Relaxed crystal structures

Ba2Zr3S8 (C2/m), relaxed in r2SCAN+rVV10:
{"group": "C2/m", "cell": {"a": 14.863, "b": 7.653, "c": 6.583, "beta": 108.23}, "sites": [["Ba", "4i", 0.2637, 0, 0.8281], ["Zr", "2a", 0, 0, 0], ["Zr", "4h", 0, 0.2618, 0.5], ["S", "4i", 0.0994, 0, 0.3977], ["S", "4i", 0.39, 0, 0.5337], ["S", "8j", 0.1001, 0.2308, 0.8928]]}

BaSi2 (Pnma), relaxed in r2SCAN+rVV10:
{"group": "Pnma", "cell": {"a": 8.945, "b": 6.729, "c": 11.541}, "sites": [["Ba", "4c", 0.0149, 0.25, 0.6923], ["Ba", "4c", 0.8396, 0.25, 0.095], ["Si", "4c", 0.4152, 0.25, 0.09], ["Si", "4c", 0.1972, 0.25, 0.966], ["Si", "8d", 0.1938, 0.0726, 0.1448]]}

Ba2SiAs4 (I-42d), relaxed in r2SCAN+rVV10:
{"group": "I-42d", "cell": {"a": 10.317, "c": 7.521}, "sites": [["Ba", "8d", 0.3785, 0.25, 0.125], ["Si", "4a", 0, 0, 0], ["As", "16e", 0.0685, 0.1497, 0.2119]]}

BaSi2 (P4332), relaxed in r2SCAN+rVV10:
{"group": "P4_332", "cell": {"a": 6.715}, "sites": [["Ba", "4a", 0.125, 0.125, 0.125], ["Si", "8c", 0.4179, 0.4179, 0.4179]]}

BaCaSi (Pnma), relaxed in r2SCAN+rVV10:
{"group": "Pnma", "cell": {"a": 8.531, "b": 5.057, "c": 9.068}, "sites": [["Ba", "4c", 0.5263, 0.25, 0.6768], ["Ca", "4c", 0.6422, 0.25, 0.0759], ["Si", "4c", 0.2824, 0.25, 0.1071]]}

BaSr3Si2 (Pmn21), relaxed in r2SCAN+rVV10:
{"group": "Pmn2_1", "cell": {"a": 5.17, "b": 8.298, "c": 9.574}, "sites": [["Ba", "2a", 0, 0.2684, 0.678], ["Sr", "2a", 0, 0.7733, 0.8255], ["Sr", "2a", 0, 0.4018, 0.08], ["Sr", "2a", 0, 0.8958, 0.423], ["Si", "2a", 0, 0.015, 0.1034], ["Si", "2a", 0, 0.5045, 0.3984]]}

BaCaSi (P-62m), relaxed in r2SCAN+rVV10:
{"group": "P-62m", "cell": {"a": 8.202, "c": 5.055}, "sites": [["Ba", "3g", 0.5822, 0, 0.5], ["Ca", "3f", 0.2594, 0, 0], ["Si", "2c", "1/3", "2/3", 0], ["Si", "1b", 0, 0, 0.5]]}

BaP (P-62m), relaxed in r2SCAN+rVV10:
{"group": "P-62m", "cell": {"a": 8.471, "c": 6.382}, "sites": [["Ba", "3f", 0.3006, 0, 0], ["Ba", "3g", 0.6376, 0, 0.5], ["P", "2e", 0, 0, 0.3252], ["P", "4h", "1/3", "2/3", 0.1799]]}

BaCaSi (P4/nmm), relaxed in r2SCAN+rVV10:
{"group": "P4/nmm", "origin": 2, "cell": {"a": 5.032, "c": 7.892}, "sites": [["Ca", "2a", 0.75, 0.25, 0], ["Si", "2c", 0.25, 0.25, 0.2183], ["Ba", "2c", 0.25, 0.25, 0.6369]]}

Ba2SrSiO (Pnma), relaxed in r2SCAN+rVV10:
{"group": "Pnma", "cell": {"a": 7.509, "b": 10.27, "c": 7.478}, "sites": [["O", "4b", 0, 0, 0.5], ["Si", "4c", 0.0302, 0.25, 1.0049], ["Sr", "4c", 0.4833, 0.25, 0.0734], ["Ba", "8d", 0.2796, 0.0352, 0.7191]]}

Ba6Si2OS (P21/c), relaxed in r2SCAN+rVV10:
{"group": "P2_1/n", "cell": {"a": 7.661, "b": 8.09, "c": 11.107, "beta": 89.65}, "sites": [["O", "2a", 0, 0, 0], ["S", "2d", 0, 0, 0.5], ["Si", "4e", 0.5214, 0.9348, 0.2506], ["Ba", "4e", 0.1035, 0.0373, 0.2353], ["Ba", "4e", 0.708, 0.1817, 0.0532], ["Ba", "4e", 0.1787, 0.2926, 0.9423]]}

Ba6Si2OS (C2/m), relaxed in r2SCAN+rVV10:
{"group": "C2/m", "cell": {"a": 13.901, "b": 4.599, "c": 10.635, "beta": 87.54}, "sites": [["O", "2a", 0, 0, 0], ["S", "2c", 0, 0, 0.5], ["Si", "4i", 0.2574, 0, 0.2356], ["Ba", "4i", 0.9272, 0, 0.2257], ["Ba", "4i", 0.6321, 0, 0.0593], ["Ba", "4i", 0.6484, 0, 0.4315]]}

Ba3SiS (Cmcm), relaxed in r2SCAN+rVV10:
{"group": "Cmcm", "cell": {"a": 4.637, "b": 14.762, "c": 11.045}, "sites": [["Ba", "4c", 0, 0.0936, 0.25], ["Ba", "8f", 0, 0.357, 0.0699], ["Si", "4c", 0, 0.7493, 0.25], ["S", "4a", 0, 0, 0]]}

Ba6Si2OS (R-3), relaxed in r2SCAN+rVV10:
{"group": "R-3", "cell": {"a": 7.981, "c": 18.738}, "sites": [["Ba", "18f", 0.0221, 0.4165, 0.7472], ["Si", "6c", 0, 0, 0.2417], ["O", "3a", 0, 0, 0], ["S", "3b", 0, 0, 0.5]]}
